Relaxed crystal structures

Tm3As2S (Immm), relaxed in r2SCAN:
{"group": "Immm", "cell": {"a": 3.982, "b": 5.619, "c": 11.907}, "sites": [["Tm", "2a", 0, 0, 0], ["Tm", "4i", 0, 0, 0.3332], ["As", "4j", 0.5, 0, 0.1665], ["S", "2d", 0.5, 0, 0.5]]}

Sc3Se2S (Immm), relaxed in PBEsol:
{"group": "Immm", "cell": {"a": 3.748, "b": 5.277, "c": 11.416}, "sites": [["Sc", "2a", 0, 0, 0], ["Sc", "4i", 0, 0, 0.354], ["Se", "4j", 0.5, 0, 0.1727], ["S", "2d", 0.5, 0, 0.5]]}

Ca3Se2S (Immm), relaxed in r2SCAN:
{"group": "Immm", "cell": {"a": 4.136, "b": 5.863, "c": 12.425}, "sites": [["Ca", "2a", 0, 0, 0], ["Ca", "4i", 0, 0, 0.3395], ["Se", "4j", 0.5, 0, 0.1676], ["S", "2d", 0.5, 0, 0.5]]}

Sc3Te2S (Immm), relaxed in r2SCAN:
{"group": "Immm", "cell": {"a": 3.965, "b": 5.6, "c": 12.388}, "sites": [["Sc", "2a", 0, 0, 0], ["Sc", "4i", 0, 0, 0.3714], ["Te", "4j", 0.5, 0, 0.1761], ["S", "2d", 0.5, 0, 0.5]]}

Sc3Sb2S (Immm), relaxed in r2SCAN:
{"group": "Immm", "cell": {"a": 3.96, "b": 5.728, "c": 12.086}, "sites": [["Sc", "2a", 0, 0, 0], ["Sc", "4i", 0, 0, 0.3502], ["Sb", "4j", 0.5, 0, 0.1721], ["S", "2d", 0.5, 0, 0.5]]}
